Relaxed structures from a DFT study of the fcc Rh(111) / 7.1 O atoms per nm² / fcc Rh(111) junction

They can include metastable forms and reference structures, such as a clean host or a free molecule. Learned potentials proposed many of the starting structures, and made any amorphous part.

The stack (O4Rh89), relaxed in r2SCAN under constraints:
93
Lattice="8.0627 0 0 -4.0313 6.9825 0 0 0 34" pbc="T T F"
Rh 0 1.552 6.5
Rh 2.688 1.552 6.5
Rh 5.375 1.552 6.5
Rh -1.344 3.879 6.5
Rh 1.344 3.879 6.5
Rh 4.031 3.879 6.5
Rh -2.688 6.207 6.5
Rh 0 6.207 6.5
Rh 2.688 6.207 6.5
Rh 1.344 0.776 8.694
Rh 4.031 0.776 8.694
Rh 6.719 0.776 8.694
Rh 0 3.103 8.694
Rh 2.688 3.103 8.694
Rh 5.375 3.103 8.694
Rh -1.344 5.431 8.694
Rh 1.344 5.431 8.694
Rh 4.031 5.431 8.694
Rh 6.719 2.326 10.832
Rh 2.688 0 10.855
Rh 1.346 2.33 10.856
Rh 4.029 2.33 10.856
Rh 0.005 4.654 10.856
Rh 2.688 4.653 10.863
Rh 5.37 4.654 10.856
Rh 1.345 6.977 10.855
Rh 4.03 6.977 10.855
Rh 0.088 1.5 13.059
Rh 5.287 1.5 13.059
Rh 2.688 1.554 13.1
Rh 1.369 3.894 13.109
Rh 4.006 3.894 13.109
Rh -1.344 3.98 13.06
Rh -2.688 6.206 13.1
Rh 0.001 6.206 13.1
Rh 2.688 6.178 13.108
O -1.344 2.328 14.013
Rh 1.433 2.252 15.323
Rh 3.942 2.252 15.323
Rh -2.666 4.772 15.326
Rh -0.022 4.772 15.326
Rh -3.919 6.945 15.322
Rh 1.231 6.945 15.322
Rh 2.688 0.001 15.388
Rh 2.688 4.657 15.433
O 6.719 0.937 16.067
O -0.144 3.02 16.065
O 5.519 3.02 16.065
Rh 2.688 3.11 17.642
Rh 1.351 5.428 17.644
Rh 4.024 5.428 17.644
Rh 1.358 0.768 17.676
Rh 4.017 0.768 17.676
Rh -1.344 5.448 17.68
Rh 6.719 0.773 17.961
Rh 0.004 3.106 17.959
Rh 5.371 3.106 17.959
Rh 2.688 1.552 19.91
Rh -2.686 6.21 19.91
Rh -0.001 6.21 19.91
Rh 0.032 1.536 20.028
Rh 5.344 1.536 20.028
Rh -1.344 3.916 20.028
Rh 1.376 3.9 19.975
Rh 4 3.9 19.975
Rh 2.688 6.172 19.977
Rh 1.352 0.773 22.182
Rh 4.024 0.773 22.182
Rh 6.719 0.774 22.197
Rh 0.002 3.106 22.197
Rh 2.688 3.098 22.181
Rh 5.373 3.106 22.197
Rh -1.344 5.442 22.182
Rh 1.337 5.436 22.181
Rh 4.038 5.436 22.181
Rh 0 0.002 24.348
Rh 2.688 0.002 24.348
Rh 5.375 0.002 24.348
Rh -1.344 2.329 24.348
Rh 1.344 2.329 24.348
Rh 4.031 2.329 24.348
Rh -2.687 4.657 24.348
Rh 0 4.657 24.348
Rh 2.688 4.657 24.348
Rh 0 1.553 26.542
Rh 2.688 1.553 26.542
Rh 5.375 1.553 26.542
Rh -1.344 3.881 26.542
Rh 1.344 3.881 26.542
Rh 4.031 3.881 26.542
Rh -2.687 6.208 26.542
Rh 0 6.208 26.542
Rh 2.688 6.208 26.542

The stack (O4Rh88), relaxed in r2SCAN under constraints:
92
Lattice="8.0627 0 0 -4.0313 6.9825 0 0 0 34" pbc="T T F"
Rh 0 1.552 6.5
Rh 2.688 1.552 6.5
Rh 5.375 1.552 6.5
Rh -1.344 3.879 6.5
Rh 1.344 3.879 6.5
Rh 4.031 3.879 6.5
Rh -2.688 6.207 6.5
Rh 0 6.207 6.5
Rh 2.688 6.207 6.5
Rh 1.344 0.776 8.694
Rh 4.031 0.776 8.694
Rh 6.719 0.776 8.694
Rh 0 3.103 8.694
Rh 2.688 3.103 8.694
Rh 5.375 3.103 8.694
Rh -1.344 5.431 8.694
Rh 1.344 5.431 8.694
Rh 4.031 5.431 8.694
Rh 5.371 4.653 10.838
Rh 2.682 0.001 10.863
Rh 1.342 2.324 10.868
Rh 4.03 2.324 10.872
Rh 6.713 2.314 10.86
Rh 0.001 4.648 10.857
Rh 2.682 4.651 10.869
Rh 1.335 6.97 10.859
Rh 4.021 6.978 10.862
Rh -1.295 3.795 13.039
Rh -0.04 6.177 13.018
Rh -0.014 1.529 13.095
Rh 5.385 1.521 13.066
Rh 2.686 1.553 13.1
Rh 3.993 3.846 13.051
Rh 1.34 3.875 13.089
Rh 2.667 6.223 13.087
Rh -2.707 6.26 13.08
O 5.376 4.641 14.249
O -0.441 5.955 14.922
Rh 4.046 0.823 15.342
Rh 6.752 0.816 15.315
Rh 0.016 3.078 15.269
Rh 2.665 3.187 15.307
Rh 1.332 0.849 15.366
Rh 1.393 5.449 15.371
Rh 4.032 5.562 15.431
O 4.492 2.677 15.766
O -1.307 4.013 16.459
Rh 0.037 0.143 17.615
Rh 5.4 0.126 17.608
Rh 2.706 0.155 17.629
Rh -1.294 2.388 17.626
Rh 1.389 2.438 17.599
Rh 2.722 4.784 17.626
Rh -2.718 4.868 17.649
Rh 4.104 2.481 17.685
Rh 0.081 4.823 17.653
Rh 1.382 0.918 19.824
Rh 4.077 0.918 19.828
Rh 6.758 0.916 19.824
Rh 0.048 3.241 19.846
Rh 2.727 3.246 19.821
Rh -1.295 5.579 19.841
Rh 1.384 5.572 19.828
Rh 4.075 5.572 19.834
Rh 5.424 3.246 19.855
Rh 0.041 1.684 22.023
Rh 2.729 1.688 22.029
Rh 5.418 1.682 22.026
Rh -1.303 4.017 22.032
Rh 1.383 4.022 22.03
Rh 4.068 4.02 22.029
Rh -2.65 6.345 22.03
Rh 0.046 6.338 22.034
Rh 2.733 6.343 22.059
Rh 0.041 0.139 24.205
Rh 2.728 0.139 24.205
Rh 5.416 0.139 24.205
Rh -1.303 2.466 24.205
Rh 1.385 2.466 24.205
Rh 4.072 2.466 24.205
Rh -2.647 4.794 24.205
Rh 0.041 4.794 24.205
Rh 2.728 4.794 24.205
Rh 1.385 0.914 26.399
Rh 4.072 0.914 26.399
Rh 6.76 0.914 26.399
Rh 0.041 3.242 26.399
Rh 2.728 3.242 26.399
Rh 5.416 3.242 26.399
Rh -1.303 5.569 26.399
Rh 1.385 5.569 26.399
Rh 4.072 5.569 26.399

The stack (O4Rh88), relaxed in r2SCAN under constraints:
92
Lattice="8.0627 0 0 -4.0313 6.9825 0 0 0 34" pbc="T T F"
Rh 0 1.552 6.5
Rh 2.688 1.552 6.5
Rh 5.375 1.552 6.5
Rh -1.344 3.879 6.5
Rh 1.344 3.879 6.5
Rh 4.031 3.879 6.5
Rh -2.688 6.207 6.5
Rh 0 6.207 6.5
Rh 2.688 6.207 6.5
Rh 1.344 0.776 8.694
Rh 4.031 0.776 8.694
Rh 6.719 0.776 8.694
Rh 0 3.103 8.694
Rh 2.688 3.103 8.694
Rh 5.375 3.103 8.694
Rh -1.344 5.431 8.694
Rh 1.344 5.431 8.694
Rh 4.031 5.431 8.694
Rh 5.371 4.654 10.837
Rh 2.682 0.001 10.862
Rh 1.342 2.323 10.867
Rh 4.03 2.324 10.871
Rh 6.714 2.313 10.859
Rh 0.002 4.648 10.856
Rh 2.682 4.651 10.87
Rh 1.336 6.97 10.859
Rh 4.02 6.979 10.863
Rh -1.295 3.797 13.037
Rh -0.04 6.178 13.019
Rh -0.014 1.531 13.094
Rh 5.385 1.522 13.065
Rh 2.687 1.552 13.096
Rh 3.995 3.846 13.051
Rh 1.339 3.874 13.087
Rh 2.668 6.224 13.09
Rh -2.704 6.258 13.076
O 5.38 4.641 14.249
O -0.441 5.963 14.926
Rh 4.041 0.834 15.348
Rh 6.751 0.812 15.322
Rh 0.023 3.078 15.266
Rh 2.665 3.188 15.314
Rh 1.333 0.849 15.371
Rh 1.392 5.452 15.376
Rh 4.032 5.566 15.426
O 4.498 2.686 15.766
O -1.327 4.002 16.437
Rh 0.03 0.13 17.596
Rh 2.697 0.136 17.625
Rh 5.395 0.11 17.594
Rh -1.307 2.388 17.618
Rh 1.381 2.421 17.601
Rh 0.058 4.797 17.639
Rh 2.713 4.771 17.606
Rh 4.086 2.464 17.674
Rh -2.715 4.845 17.655
Rh 0.032 1.665 19.818
Rh 2.717 1.673 19.822
Rh 5.404 1.658 19.82
Rh -1.318 3.99 19.847
Rh 1.371 3.993 19.811
Rh 4.051 3.999 19.825
Rh -2.662 6.33 19.823
Rh 0.024 6.319 19.809
Rh 2.712 6.322 19.81
Rh 1.353 0.88 22.027
Rh 4.054 0.884 22.016
Rh 6.739 0.886 22.019
Rh 0.026 3.212 22.029
Rh 2.709 3.211 22.007
Rh 5.397 3.211 22.027
Rh -1.321 5.547 22.023
Rh 1.365 5.543 22.022
Rh 4.052 5.541 22.023
Rh 0.021 0.112 24.193
Rh 2.709 0.112 24.193
Rh 5.397 0.112 24.193
Rh -1.322 2.439 24.193
Rh 1.365 2.439 24.193
Rh 4.053 2.439 24.193
Rh -2.666 4.767 24.193
Rh 0.021 4.767 24.193
Rh 2.709 4.767 24.193
Rh 0.021 1.663 26.387
Rh 2.709 1.663 26.387
Rh 5.397 1.663 26.387
Rh -1.322 3.991 26.387
Rh 1.365 3.991 26.387
Rh 4.053 3.991 26.387
Rh -2.666 6.318 26.387
Rh 0.021 6.318 26.387
Rh 2.709 6.318 26.387

The stack (O4Rh88), relaxed in r2SCAN under constraints:
92
Lattice="8.0627 0 0 -4.0313 6.9825 0 0 0 34" pbc="T T F"
Rh 0 1.552 6.5
Rh 2.688 1.552 6.5
Rh 5.375 1.552 6.5
Rh -1.344 3.879 6.5
Rh 1.344 3.879 6.5
Rh 4.031 3.879 6.5
Rh -2.688 6.207 6.5
Rh 0 6.207 6.5
Rh 2.688 6.207 6.5
Rh 1.344 0.776 8.694
Rh 4.031 0.776 8.694
Rh 6.719 0.776 8.694
Rh 0 3.103 8.694
Rh 2.688 3.103 8.694
Rh 5.375 3.103 8.694
Rh -1.344 5.431 8.694
Rh 1.344 5.431 8.694
Rh 4.031 5.431 8.694
Rh -2.682 4.658 10.839
Rh 0.006 4.654 10.843
Rh 2.693 0.008 10.852
Rh 5.372 0.001 10.869
Rh -1.347 2.332 10.869
Rh 1.343 2.331 10.863
Rh 4.035 2.332 10.864
Rh 2.686 4.66 10.871
Rh -4.027 6.982 10.862
Rh 4.063 3.899 13.009
Rh 0.038 6.232 13.048
Rh 5.354 1.54 13.101
Rh -0.004 1.561 13.095
Rh 2.661 1.572 13.07
Rh -1.333 3.798 13.083
Rh 1.349 3.848 13.1
Rh 2.677 6.193 13.086
Rh -2.764 6.286 13.057
O -1.351 5.426 14.243
O 4.438 4.094 14.927
Rh 1.281 2.257 15.332
Rh 1.337 6.865 15.326
Rh 3.988 6.973 15.277
Rh 3.995 2.243 15.359
Rh 6.702 2.225 15.388
Rh -0.036 4.493 15.443
Rh 2.61 4.604 15.39
O 3.541 0.391 15.785
O -2.755 6.039 16.467
Rh 6.644 0.633 17.614
Rh 1.263 0.682 17.634
Rh -0.067 2.925 17.623
Rh 2.634 2.944 17.614
Rh 5.327 2.916 17.639
Rh 1.279 5.271 17.635
Rh 3.928 0.589 17.702
Rh -1.343 5.183 17.659
Rh 3.92 5.232 17.664
Rh 1.274 2.156 19.834
Rh 3.955 2.153 19.84
Rh 6.65 2.154 19.837
Rh -0.075 4.482 19.845
Rh 2.615 4.482 19.838
Rh 1.274 6.807 19.833
Rh 5.295 4.474 19.852
Rh -1.425 6.808 19.865
Rh 3.953 6.812 19.858
Rh -0.072 1.388 22.035
Rh 2.613 1.39 22.038
Rh 5.303 1.384 22.041
Rh -1.412 3.709 22.041
Rh 3.954 3.716 22.045
Rh -2.759 6.038 22.043
Rh -0.068 6.035 22.041
Rh 2.618 6.032 22.042
Rh 1.267 3.712 22.07
Rh 1.272 0.607 24.216
Rh 3.959 0.607 24.216
Rh 6.647 0.607 24.216
Rh -0.072 2.934 24.216
Rh 2.615 2.934 24.216
Rh 5.303 2.934 24.216
Rh -1.416 5.262 24.216
Rh 1.272 5.262 24.216
Rh 3.959 5.262 24.216
Rh 1.272 2.158 26.411
Rh 3.959 2.158 26.411
Rh 6.647 2.158 26.411
Rh -0.072 4.486 26.411
Rh 2.615 4.486 26.411
Rh 5.303 4.486 26.411
Rh -1.416 6.813 26.411
Rh 1.272 6.813 26.411
Rh 3.959 6.813 26.411

The stack (O4Rh89), relaxed in r2SCAN under constraints:
93
Lattice="8.0627 0 0 -4.0313 6.9825 0 0 0 34" pbc="T T F"
Rh 0 1.552 6.5
Rh 2.688 1.552 6.5
Rh 5.375 1.552 6.5
Rh -1.344 3.879 6.5
Rh 1.344 3.879 6.5
Rh 4.031 3.879 6.5
Rh -2.688 6.207 6.5
Rh 0 6.207 6.5
Rh 2.688 6.207 6.5
Rh 1.344 0.776 8.694
Rh 4.031 0.776 8.694
Rh 6.719 0.776 8.694
Rh 0 3.103 8.694
Rh 2.688 3.103 8.694
Rh 5.375 3.103 8.694
Rh -1.344 5.431 8.694
Rh 1.344 5.431 8.694
Rh 4.031 5.431 8.694
Rh 6.719 2.326 10.832
Rh 2.688 0 10.854
Rh 1.346 2.331 10.856
Rh 4.029 2.331 10.856
Rh 0.005 4.653 10.856
Rh 2.688 4.654 10.866
Rh 5.37 4.653 10.856
Rh 1.346 6.978 10.855
Rh 4.029 6.978 10.855
Rh 0.087 1.501 13.061
Rh 5.288 1.501 13.061
Rh 2.688 1.554 13.093
Rh 1.37 3.895 13.117
Rh 4.005 3.895 13.117
Rh -1.344 3.979 13.062
Rh -2.688 6.207 13.094
Rh 0.001 6.207 13.094
Rh 2.688 6.177 13.116
O -1.344 2.328 14.02
Rh 1.432 2.253 15.321
Rh 3.943 2.253 15.321
Rh -2.665 4.772 15.322
Rh -0.022 4.772 15.322
Rh -3.92 6.945 15.321
Rh 1.233 6.945 15.321
Rh 2.688 0.002 15.368
Rh 2.688 4.657 15.435
O 6.719 0.928 16.08
O -0.134 3.027 16.079
O 5.509 3.027 16.079
Rh 1.357 0.769 17.681
Rh 4.019 0.769 17.681
Rh 2.688 3.102 17.65
Rh -1.344 5.448 17.684
Rh 1.345 5.432 17.652
Rh 4.031 5.432 17.652
Rh 6.719 0.779 17.983
Rh -0.001 3.104 17.98
Rh 5.377 3.104 17.981
Rh 2.688 4.653 19.915
Rh 1.375 2.306 20.005
Rh 4 2.306 20.005
Rh -2.685 4.693 20.006
Rh -0.002 4.693 20.006
Rh -3.997 6.966 20.006
Rh -1.344 6.982 19.973
Rh 1.31 6.966 20.006
Rh -1.344 2.327 20.098
Rh 1.343 0.776 22.209
Rh 4.032 0.776 22.209
Rh 6.719 0.768 22.223
Rh 0.007 3.107 22.223
Rh 2.688 3.112 22.2
Rh 5.369 3.107 22.223
Rh -1.344 5.43 22.208
Rh 1.352 5.426 22.201
Rh 4.024 5.426 22.201
Rh 0 1.551 24.372
Rh 2.688 1.551 24.372
Rh 5.375 1.551 24.372
Rh -1.344 3.879 24.372
Rh 1.344 3.879 24.372
Rh 4.032 3.879 24.372
Rh -2.687 6.206 24.372
Rh 0 6.206 24.372
Rh 2.688 6.206 24.372
Rh 0 0 26.567
Rh 2.688 0 26.567
Rh 5.375 0 26.567
Rh -1.344 2.327 26.567
Rh 1.344 2.327 26.567
Rh 4.032 2.327 26.567
Rh -2.687 4.655 26.567
Rh 0 4.655 26.567
Rh 2.688 4.655 26.567

The stack (O4Rh88), relaxed in r2SCAN under constraints:
92
Lattice="8.0627 0 0 -4.0313 6.9825 0 0 0 34" pbc="T T F"
Rh 0 1.552 6.5
Rh 2.688 1.552 6.5
Rh 5.375 1.552 6.5
Rh -1.344 3.879 6.5
Rh 1.344 3.879 6.5
Rh 4.031 3.879 6.5
Rh -2.688 6.207 6.5
Rh 0 6.207 6.5
Rh 2.688 6.207 6.5
Rh 1.344 0.776 8.694
Rh 4.031 0.776 8.694
Rh 6.719 0.776 8.694
Rh 0 3.103 8.694
Rh 2.688 3.103 8.694
Rh 5.375 3.103 8.694
Rh -1.344 5.431 8.694
Rh 1.344 5.431 8.694
Rh 4.031 5.431 8.694
Rh -2.689 4.657 10.837
Rh 0 0.005 10.871
Rh 2.69 0.001 10.873
Rh 5.381 0.01 10.86
Rh -1.337 2.328 10.856
Rh 1.347 2.331 10.866
Rh 4.027 2.331 10.861
Rh 0.009 4.664 10.859
Rh 2.685 4.665 10.864
Rh 5.381 1.6 13.017
Rh -1.248 3.876 13.038
Rh 0.003 1.559 13.087
Rh 2.687 1.552 13.095
Rh 1.356 3.902 13.097
Rh 3.98 3.867 13.073
Rh 0.033 6.212 13.067
Rh 2.664 6.216 13.092
Rh -2.676 6.254 13.054
O -2.671 4.659 14.249
O 5.364 2.054 14.924
Rh 1.255 0.753 15.319
Rh 0.035 3.096 15.268
Rh 1.326 5.388 15.323
Rh 3.983 0.739 15.352
Rh 6.723 0.726 15.381
Rh 2.619 3.077 15.375
Rh 3.915 5.363 15.425
O -1.423 6.398 15.77
O -1.451 3.809 16.443
Rh 6.623 2.215 17.636
Rh 1.281 2.254 17.591
Rh 3.922 2.26 17.615
Rh -0.037 4.599 17.609
Rh 2.587 4.568 17.585
Rh 5.194 4.586 17.647
Rh 1.259 6.915 17.585
Rh 3.946 6.908 17.596
Rh -1.433 6.879 17.67
Rh -0.08 1.473 19.813
Rh 2.603 1.488 19.828
Rh 5.292 1.475 19.813
Rh -1.422 3.807 19.844
Rh 1.26 3.8 19.819
Rh 3.945 3.803 19.826
Rh -2.774 6.129 19.833
Rh -0.074 6.127 19.825
Rh 2.604 6.133 19.808
Rh 6.637 2.248 22.03
Rh 1.259 2.253 22.026
Rh 3.954 2.255 22.029
Rh -0.078 4.582 22.032
Rh 2.603 4.58 22.031
Rh 5.289 4.582 22.031
Rh -1.427 6.909 22.023
Rh 1.26 6.909 22.029
Rh 3.952 6.911 22.031
Rh 1.262 0.703 24.194
Rh 3.949 0.703 24.194
Rh 6.637 0.703 24.194
Rh -0.082 3.03 24.194
Rh 2.605 3.03 24.194
Rh 5.293 3.03 24.194
Rh -1.426 5.358 24.194
Rh 1.262 5.358 24.194
Rh 3.949 5.358 24.194
Rh -0.082 1.478 26.389
Rh 2.605 1.478 26.389
Rh 5.293 1.478 26.389
Rh -1.426 3.806 26.389
Rh 1.262 3.806 26.389
Rh 3.949 3.806 26.389
Rh -2.77 6.133 26.389
Rh -0.082 6.133 26.389
Rh 2.605 6.133 26.389

The stack (O4Rh88), relaxed in r2SCAN under constraints:
92
Lattice="8.0627 0 0 -4.0313 6.9825 0 0 0 34" pbc="T T F"
Rh 0 1.552 6.5
Rh 2.688 1.552 6.5
Rh 5.375 1.552 6.5
Rh -1.344 3.879 6.5
Rh 1.344 3.879 6.5
Rh 4.031 3.879 6.5
Rh -2.688 6.207 6.5
Rh 0 6.207 6.5
Rh 2.688 6.207 6.5
Rh 1.344 0.776 8.694
Rh 4.031 0.776 8.694
Rh 6.719 0.776 8.694
Rh 0 3.103 8.694
Rh 2.688 3.103 8.694
Rh 5.375 3.103 8.694
Rh -1.344 5.431 8.694
Rh 1.344 5.431 8.694
Rh 4.031 5.431 8.694
Rh 2.693 0.008 10.85
Rh -2.682 4.658 10.838
Rh 0.006 4.653 10.844
Rh 5.372 0 10.868
Rh -1.346 2.332 10.869
Rh 1.343 2.331 10.865
Rh 4.035 2.331 10.864
Rh 2.685 4.66 10.873
Rh -4.027 6.982 10.861
Rh 4.064 3.897 13.013
Rh 0.04 6.233 13.049
Rh 5.355 1.54 13.097
Rh 0 1.557 13.096
Rh 2.664 1.573 13.071
Rh -1.332 3.798 13.079
Rh 1.351 3.848 13.105
Rh 2.679 6.196 13.085
Rh -2.761 6.283 13.055
O -1.351 5.426 14.242
O 4.445 4.084 14.933
Rh 1.288 2.259 15.342
Rh 1.341 6.86 15.341
Rh 3.983 6.974 15.279
Rh 4.007 2.23 15.369
Rh 6.705 2.223 15.397
Rh -0.031 4.489 15.437
Rh 2.618 4.6 15.397
O 3.537 0.38 15.784
O -2.721 6.043 16.454
Rh 6.663 0.649 17.608
Rh 1.286 0.681 17.615
Rh -0.05 2.938 17.596
Rh 5.346 2.941 17.627
Rh 2.647 2.962 17.59
Rh 1.296 5.285 17.606
Rh 3.953 5.257 17.648
Rh 3.962 0.612 17.683
Rh -1.337 5.206 17.659
Rh -0.047 1.41 19.831
Rh 2.634 1.417 19.833
Rh 5.339 1.418 19.842
Rh -1.388 3.736 19.836
Rh 1.3 3.741 19.816
Rh 3.984 3.741 19.824
Rh -0.047 6.064 19.844
Rh 2.637 6.068 19.827
Rh -2.735 6.073 19.853
Rh 1.298 0.643 22.043
Rh 3.986 0.637 22.035
Rh 6.675 0.636 22.038
Rh -0.045 2.963 22.041
Rh 2.643 2.964 22.039
Rh 5.329 2.97 22.04
Rh -1.387 5.29 22.042
Rh 1.299 5.296 22.043
Rh 3.981 5.292 22.041
Rh 1.299 2.19 24.205
Rh 3.986 2.19 24.205
Rh 6.674 2.19 24.205
Rh -0.045 4.518 24.205
Rh 2.642 4.518 24.205
Rh 5.33 4.518 24.205
Rh -1.389 6.845 24.205
Rh 1.299 6.845 24.205
Rh 3.986 6.845 24.205
Rh -0.045 1.415 26.4
Rh 2.642 1.415 26.4
Rh 5.33 1.415 26.4
Rh -1.389 3.742 26.4
Rh 1.299 3.742 26.4
Rh 3.986 3.742 26.4
Rh -2.733 6.07 26.4
Rh -0.045 6.07 26.4
Rh 2.642 6.07 26.4

The stack (O4Rh89), relaxed in r2SCAN under constraints:
93
Lattice="8.0627 0 0 -4.0313 6.9825 0 0 0 34" pbc="T T F"
Rh 0 1.552 6.5
Rh 2.688 1.552 6.5
Rh 5.375 1.552 6.5
Rh -1.344 3.879 6.5
Rh 1.344 3.879 6.5
Rh 4.031 3.879 6.5
Rh -2.688 6.207 6.5
Rh 0 6.207 6.5
Rh 2.688 6.207 6.5
Rh 1.344 0.776 8.694
Rh 4.031 0.776 8.694
Rh 6.719 0.776 8.694
Rh 0 3.103 8.694
Rh 2.688 3.103 8.694
Rh 5.375 3.103 8.694
Rh -1.344 5.431 8.694
Rh 1.344 5.431 8.694
Rh 4.031 5.431 8.694
Rh 1.344 6.981 10.846
Rh 1.344 2.327 10.889
Rh 4.035 2.321 10.855
Rh 6.715 2.321 10.855
Rh -2.688 4.655 10.86
Rh 0.003 4.66 10.854
Rh 2.685 4.66 10.854
Rh -1.337 6.981 10.855
Rh 4.024 6.981 10.855
Rh -1.295 3.852 13.038
Rh 3.982 3.852 13.038
Rh -2.688 6.262 13.038
Rh 5.375 1.543 13.084
Rh 0.002 1.554 13.079
Rh 2.685 1.554 13.079
Rh 1.344 3.877 13.08
Rh 0.009 6.212 13.084
Rh 2.679 6.212 13.084
Rh -2.688 4.657 15.035
Rh 4.106 2.248 15.294
Rh 6.644 2.248 15.294
Rh 0.033 4.764 15.296
Rh 2.655 4.764 15.296
Rh -1.236 6.96 15.293
Rh 3.923 6.96 15.293
Rh 5.375 0.003 15.415
O 1.344 0.908 16.104
O 0.116 3.038 16.102
O 2.571 3.038 16.102
O -2.688 4.659 16.949
Rh 4.041 0.773 17.772
Rh 6.709 0.773 17.772
Rh 1.344 5.445 17.776
Rh 5.375 2.943 17.856
Rh -1.2 5.515 17.855
Rh 3.888 5.515 17.854
Rh 1.344 0.787 18.024
Rh 0.008 3.101 18.023
Rh 2.68 3.101 18.023
Rh -0.016 1.545 20.112
Rh 2.703 1.545 20.112
Rh 5.375 1.541 20.058
Rh -1.358 3.89 20.1
Rh 1.344 3.901 20.111
Rh 4.045 3.89 20.1
Rh -2.688 6.192 20.1
Rh 0.012 6.216 20.059
Rh 2.676 6.216 20.059
Rh 5.375 0.001 22.313
Rh 1.344 2.329 22.302
Rh 4.041 2.327 22.293
Rh 6.709 2.327 22.293
Rh -2.688 4.657 22.316
Rh -0.003 4.666 22.293
Rh 2.69 4.666 22.293
Rh -1.337 6.977 22.293
Rh 4.024 6.977 22.293
Rh 1.344 0.778 24.468
Rh 4.031 0.778 24.468
Rh 6.719 0.778 24.468
Rh 0 3.105 24.468
Rh 2.688 3.105 24.468
Rh 5.375 3.105 24.468
Rh -1.344 5.433 24.468
Rh 1.344 5.433 24.468
Rh 4.031 5.433 24.468
Rh 0 1.554 26.662
Rh 2.688 1.554 26.662
Rh 5.375 1.554 26.662
Rh -1.344 3.881 26.662
Rh 1.344 3.881 26.662
Rh 4.031 3.881 26.662
Rh -2.688 6.209 26.662
Rh 0 6.209 26.662
Rh 2.688 6.209 26.662

The stack (O4Rh89), relaxed in r2SCAN under constraints:
93
Lattice="8.0627 0 0 -4.0313 6.9825 0 0 0 34" pbc="T T F"
Rh 0 1.552 6.5
Rh 2.688 1.552 6.5
Rh 5.375 1.552 6.5
Rh -1.344 3.879 6.5
Rh 1.344 3.879 6.5
Rh 4.031 3.879 6.5
Rh -2.688 6.207 6.5
Rh 0 6.207 6.5
Rh 2.688 6.207 6.5
Rh 1.344 0.776 8.694
Rh 4.031 0.776 8.694
Rh 6.719 0.776 8.694
Rh 0 3.103 8.694
Rh 2.688 3.103 8.694
Rh 5.375 3.103 8.694
Rh -1.344 5.431 8.694
Rh 1.344 5.431 8.694
Rh 4.031 5.431 8.694
Rh -1.344 2.327 10.846
Rh 2.687 4.654 10.848
Rh 2.687 0 10.861
Rh 1.34 2.336 10.868
Rh 4.033 2.336 10.868
Rh 0.006 4.648 10.868
Rh 5.368 4.648 10.868
Rh 1.353 6.98 10.868
Rh 4.021 6.98 10.868
Rh -0.015 1.56 13.061
Rh 2.686 1.57 13.051
Rh 5.387 1.56 13.061
Rh -1.345 3.863 13.062
Rh 1.356 3.887 13.098
Rh 4.016 3.887 13.097
Rh -2.704 6.198 13.052
Rh 0.013 6.198 13.052
Rh 2.686 6.192 13.097
Rh 1.348 0.772 15.142
Rh 4.021 0.772 15.143
Rh -1.347 5.439 15.143
Rh 6.716 0.607 15.295
Rh 0.145 3.189 15.297
Rh 5.224 3.189 15.297
Rh 2.685 3.114 15.381
Rh 1.35 5.426 15.385
Rh 4.019 5.426 15.386
O 6.716 2.328 16.18
O 1.461 0.704 17.064
O 3.9 0.703 17.064
O -1.35 5.576 17.065
Rh 2.681 4.654 17.763
Rh 1.372 2.434 17.861
Rh 3.99 2.434 17.861
Rh 0.104 4.63 17.859
Rh 5.258 4.63 17.86
Rh 1.413 6.898 17.86
Rh 3.949 6.898 17.861
Rh 6.712 2.327 18.096
Rh 0.024 1.533 20.099
Rh 2.68 1.543 20.074
Rh 5.335 1.533 20.099
Rh -1.352 3.916 20.099
Rh 1.345 3.885 20.059
Rh 4.014 3.885 20.059
Rh -2.687 6.211 20.074
Rh -0.016 6.211 20.074
Rh 2.68 6.196 20.058
Rh 1.342 0.773 22.28
Rh 4.015 0.773 22.28
Rh 6.71 0.767 22.277
Rh -0.001 3.108 22.277
Rh 2.679 3.106 22.286
Rh 5.359 3.108 22.277
Rh -1.352 5.441 22.279
Rh 1.337 5.431 22.286
Rh 4.021 5.431 22.286
Rh 2.678 0 24.45
Rh 5.366 0 24.45
Rh 8.053 0 24.45
Rh 1.334 2.328 24.45
Rh 4.022 2.328 24.45
Rh 6.71 2.328 24.45
Rh -0.009 4.655 24.45
Rh 2.678 4.655 24.45
Rh 5.366 4.655 24.45
Rh -0.009 1.552 26.645
Rh 2.678 1.552 26.645
Rh 5.366 1.552 26.645
Rh -1.353 3.879 26.645
Rh 1.334 3.879 26.645
Rh 4.022 3.879 26.645
Rh -2.697 6.207 26.645
Rh -0.009 6.207 26.645
Rh 2.678 6.207 26.645
